Relaxed structures from a DFT study of these cases:
- As in place of one Ir atom 0.6 Å below the Si-terminated IrSi(011) surface; axes b < a < c
- As in place of one Ir atom 0.8 Å below the Si-terminated IrSi(011) surface; axes b < a < c
- As in place of one Ir atom 3.5 Å below the Si-terminated IrSi(011) surface; axes b < a < c

They can include metastable forms, forms that only their symmetry keeps from distorting, and reference structures, such as a clean host or a free molecule. Many lattices were held, and may come from another functional. Learned potentials proposed many of the starting structures, and made any amorphous part.

A slab (1 As, 31 Ir and 32 Si atoms), relaxed in rev-vdW-DF2 with the first 20 atoms held:
64
Lattice="9.0045 0 0 -2.1388 8.7468 0 0 0 24.1" pbc="T T F"
Si 1.628 0.965 5.5
Si 7.384 2.563 5.5
Si 5.061 5.339 5.5
Si 1.812 6.936 5.5
Ir 3.87 0.513 6.288
Ir 8.356 0.492 6.288
Ir 2.784 4.865 6.288
Ir 7.303 4.887 6.288
Ir 0.675 2.987 6.55
Ir 5.194 3.008 6.55
Ir -0.377 7.381 6.55
Ir 4.108 7.36 6.55
Si 6.166 0.937 7.338
Si 2.918 2.535 7.338
Si 0.594 5.311 7.338
Si 6.351 6.908 7.338
Si 2.835 0.018 8.418
Si 8.591 1.615 8.418
Si 6.268 4.391 8.418
Si 3.02 5.989 8.418
Ir -0.479 3.926 9.249
Ir 3.998 3.913 9.235
Ir -1.569 8.291 9.239
Ir 2.957 8.307 9.194
Ir 1.89 2.033 9.488
Ir 6.419 2.064 9.471
Ir 0.848 6.424 9.452
Ir 5.329 6.404 9.463
Si 4.165 1.585 10.212
Si -1.426 5.951 10.223
Si 5.228 8.722 10.247
Si 1.8 4.359 10.287
Si 0.759 0.703 11.345
Si 4.205 5.062 11.336
Si 1.898 7.813 11.312
Si 7.476 3.462 11.365
Ir -0.397 7.354 12.054
Ir 4.109 7.366 12.126
Ir 0.67 2.988 12.226
Ir 5.174 3.021 12.17
Ir 3.089 1.089 12.263
Ir 6.477 5.523 12.332
Ir 7.562 1.118 12.351
Ir 2.027 5.468 12.439
Si 2.992 3.392 13.128
Si 6.414 7.8 13.131
Si 5.3 0.643 13.171
Si -0.27 5.084 13.259
Si 5.792 4.089 14.242
Si -0.045 8.357 14.244
Si 3.19 6.722 14.28
Si -0.306 2.346 14.392
Ir 2.101 2.023 14.817
Ir 6.42 1.914 15.073
Ir 8.839 0.021 15.234
Ir 4.31 0.074 15.236
Ir 0.979 6.273 15.157
Ir 5.35 6.183 15.293
Ir 7.877 4.434 15.384
Si 1.249 4.009 15.731
Si 4.185 2.501 15.803
Si -1.245 6.785 15.918
Si 4.405 8.361 15.851
As 3.895 4.824 16.671

A slab (1 As, 31 Ir and 32 Si atoms), relaxed in rev-vdW-DF2 with the first 20 atoms held:
64
Lattice="9.0045 0 0 -2.1388 8.7468 0 0 0 24.1" pbc="T T F"
Si 1.628 0.965 5.5
Si 7.384 2.563 5.5
Si 5.061 5.339 5.5
Si 1.812 6.936 5.5
Ir 3.87 0.513 6.288
Ir 8.356 0.492 6.288
Ir 2.784 4.865 6.288
Ir 7.303 4.887 6.288
Ir 0.675 2.987 6.55
Ir 5.194 3.008 6.55
Ir -0.377 7.381 6.55
Ir 4.108 7.36 6.55
Si 6.166 0.937 7.338
Si 2.918 2.535 7.338
Si 0.594 5.311 7.338
Si 6.351 6.908 7.338
Si 2.835 0.018 8.418
Si 8.591 1.615 8.418
Si 6.268 4.391 8.418
Si 3.02 5.989 8.418
Ir -0.475 3.928 9.233
Ir 4.002 3.909 9.231
Ir -1.572 8.288 9.25
Ir 2.955 8.305 9.229
Ir 1.882 2.032 9.475
Ir 6.411 2.066 9.458
Ir 0.851 6.432 9.461
Ir 5.314 6.411 9.459
Si 4.149 1.59 10.225
Si -1.42 5.961 10.213
Si 1.801 4.346 10.258
Si 5.226 8.737 10.265
Si 0.764 0.708 11.342
Si 7.465 3.453 11.338
Si 4.189 5.09 11.32
Si 1.891 7.849 11.344
Ir 5.165 3.029 12.127
Ir -0.396 7.371 12.112
Ir 0.675 3.004 12.211
Ir 4.121 7.386 12.169
Ir 3.065 1.137 12.303
Ir 6.498 5.497 12.266
Ir 7.575 1.137 12.371
Ir 2.008 5.5 12.358
Si 5.3 0.696 13.147
Si 6.414 7.803 13.115
Si 3.002 3.473 13.155
Si -0.304 5.047 13.155
Si -0.154 8.537 14.234
Si 5.466 4.144 14.279
Si 3.066 6.665 14.324
Si -0.392 2.518 14.383
Ir 1.983 2.147 14.802
Ir 0.8 6.35 14.904
Ir 5.373 6.427 14.856
Ir 6.326 2.005 15.054
Ir 4.23 0.138 15.155
Ir 8.767 0.213 15.172
Ir 7.667 4.556 15.248
Si -1.369 6.92 15.84
Si 4.327 8.407 15.771
Si 4.104 2.471 15.869
Si 1.028 4.211 15.858
As 2.241 2.82 17.349

A slab (1 As, 31 Ir and 32 Si atoms), relaxed in rev-vdW-DF2 with the first 20 atoms held:
64
Lattice="9.0045 0 0 -2.1388 8.7468 0 0 0 24.1" pbc="T T F"
Si 1.628 0.965 5.5
Si 7.384 2.563 5.5
Si 5.061 5.339 5.5
Si 1.812 6.936 5.5
Ir 3.87 0.513 6.288
Ir 8.356 0.492 6.288
Ir 2.784 4.865 6.288
Ir 7.303 4.887 6.288
Ir 0.675 2.987 6.55
Ir 5.194 3.008 6.55
Ir -0.377 7.381 6.55
Ir 4.108 7.36 6.55
Si 6.166 0.937 7.338
Si 2.918 2.535 7.338
Si 0.594 5.311 7.338
Si 6.351 6.908 7.338
Si 2.835 0.018 8.418
Si 8.591 1.615 8.418
Si 6.268 4.391 8.418
Si 3.02 5.989 8.418
Ir -0.485 3.931 9.245
Ir 4 3.913 9.249
Ir -1.563 8.274 9.239
Ir 2.954 8.303 9.24
Ir 1.894 2.021 9.45
Ir 6.408 2.064 9.463
Ir 0.842 6.425 9.482
Ir 5.327 6.398 9.453
Si 4.144 1.595 10.232
Si 1.804 4.336 10.228
Si 5.249 8.725 10.22
Si -1.445 5.957 10.252
Si 0.755 0.675 11.348
Si 1.842 7.842 11.333
Si 7.422 3.463 11.351
Si 4.204 5.058 11.355
Ir 4.098 7.407 12.044
Ir 0.676 3.021 12.053
Ir 5.159 3.002 12.173
Ir -0.391 7.363 12.161
Ir 3.036 1.149 12.308
Ir 7.573 1.124 12.32
Ir 1.995 5.539 12.343
Ir 6.468 5.495 12.362
Si 5.277 0.646 13.134
Si -0.245 5.061 13.112
Si 2.917 3.442 13.204
Si 6.366 7.787 13.203
Si 3.218 6.765 14.239
Si 0.047 8.462 14.241
Si -0.278 2.321 14.252
Si 5.442 4.095 14.324
Ir 6.394 1.885 14.934
Ir 2.057 1.999 15.076
Ir 7.759 4.477 15.114
Ir 5.489 6.361 15.143
Ir 0.007 0.046 15.275
Ir 4.329 0.008 15.317
Ir 3.18 4.595 15.309
Si 0.918 3.976 15.774
Si 4.521 8.398 15.806
Si 4.257 2.455 15.881
Si -1.114 6.67 15.883
As 1.345 6.814 16.553

A slab (1 As, 31 Ir and 32 Si atoms), relaxed in rev-vdW-DF2 with the first 20 atoms held:
64
Lattice="9.0045 0 0 -2.1388 8.7468 0 0 0 24.1" pbc="T T F"
Si 1.628 0.965 5.5
Si 7.384 2.563 5.5
Si 5.061 5.339 5.5
Si 1.812 6.936 5.5
Ir 3.87 0.513 6.288
Ir 8.356 0.492 6.288
Ir 2.784 4.865 6.288
Ir 7.303 4.887 6.288
Ir 0.675 2.987 6.55
Ir 5.194 3.008 6.55
Ir -0.377 7.381 6.55
Ir 4.108 7.36 6.55
Si 6.166 0.937 7.338
Si 2.918 2.535 7.338
Si 0.594 5.311 7.338
Si 6.351 6.908 7.338
Si 2.835 0.018 8.418
Si 8.591 1.615 8.418
Si 6.268 4.391 8.418
Si 3.02 5.989 8.418
Ir -0.484 3.939 9.188
Ir 2.955 8.311 9.203
Ir 4.006 3.929 9.261
Ir -1.562 8.287 9.251
Ir 6.427 2.058 9.44
Ir 1.898 2.042 9.472
Ir 0.863 6.424 9.46
Ir 5.322 6.417 9.491
Si 4.171 1.587 10.204
Si -1.412 5.945 10.209
Si 1.79 4.352 10.295
Si 5.226 8.741 10.326
Si 0.803 0.683 11.343
Si 7.545 3.411 11.335
Si 1.989 7.785 11.342
Si 4.245 5.048 11.377
Ir 5.255 2.943 12.119
Ir -0.31 7.327 12.078
Ir 0.748 2.981 12.193
Ir 3.104 1.123 12.286
Ir 6.55 5.45 12.298
Ir 4.175 7.338 12.287
Ir 7.683 1.066 12.483
Ir 2.056 5.485 12.474
Si 3.052 3.384 13.148
Si 6.507 7.71 13.127
Si 5.317 0.641 13.207
Si -0.222 5.059 13.171
Si 0.088 8.467 14.126
Si -0.268 2.466 14.349
Si 5.587 4.087 14.261
Si 2.977 6.794 14.439
Ir 5.441 6.423 14.948
Ir 6.449 1.877 15.015
Ir 2.031 2.014 15.138
Ir -0.034 0.151 15.154
Ir 3.28 4.533 15.186
Ir 7.829 4.58 15.258
Ir 4.231 0.082 15.416
Si 1.038 4.117 15.81
Si 4.346 2.534 15.882
Si 4.456 8.381 15.863
Si -1.423 6.749 16.032
As 2.05 0.01 16.831

A slab (1 As, 31 Ir and 32 Si atoms), relaxed in rev-vdW-DF2 with the first 20 atoms held:
64
Lattice="9.0045 0 0 -2.1388 8.7468 0 0 0 24.1" pbc="T T F"
Si 1.628 0.965 5.5
Si 7.384 2.563 5.5
Si 5.061 5.339 5.5
Si 1.812 6.936 5.5
Ir 3.87 0.513 6.288
Ir 8.356 0.492 6.288
Ir 2.784 4.865 6.288
Ir 7.303 4.887 6.288
Ir 0.675 2.987 6.55
Ir 5.194 3.008 6.55
Ir -0.377 7.381 6.55
Ir 4.108 7.36 6.55
Si 6.166 0.937 7.338
Si 2.918 2.535 7.338
Si 0.594 5.311 7.338
Si 6.351 6.908 7.338
Si 2.835 0.018 8.418
Si 8.591 1.615 8.418
Si 6.268 4.391 8.418
Si 3.02 5.989 8.418
Ir -1.587 8.297 9.144
Ir -0.488 3.919 9.204
Ir 4.009 3.944 9.236
Ir 2.903 8.316 9.292
Ir 6.437 2.036 9.434
Ir 0.797 6.414 9.432
Ir 1.938 2.024 9.508
Ir 5.328 6.421 9.458
Si 4.207 1.657 10.332
Si 1.806 4.337 10.335
Si -1.444 5.922 10.311
Si 5.22 8.715 10.293
Si 0.776 0.432 11.286
Si 2.052 7.406 11.3
Si 7.77 3.316 11.394
Si 4.442 4.964 11.374
Ir 5.448 2.857 12.172
Ir -0.182 7.23 12.265
Ir 4.227 7.273 12.266
Ir 1.004 2.72 12.352
As 2.938 0.825 12.514
Ir 7.781 0.959 12.455
Ir 2.198 5.296 12.507
Ir 6.768 5.336 12.486
Si 5.559 0.634 13.323
Si 3.352 3.371 13.252
Si -0.04 4.835 13.337
Si 6.588 7.627 13.32
Si 5.823 3.838 14.414
Si 3.387 6.573 14.444
Si -0.077 2.133 14.473
Si 0.138 8.089 14.581
Ir 2.3 1.783 14.883
Ir 6.709 1.681 15.249
Ir 1.143 6.035 15.233
Ir 5.697 6.144 15.189
Ir -0.975 4.19 15.426
Ir 3.565 4.301 15.387
Ir -2.03 8.638 15.422
Ir 2.389 8.637 15.351
Si 4.502 2.221 15.942
Si 1.305 3.725 15.934
Si 4.66 8.143 15.961
Si -1.084 6.513 16.054
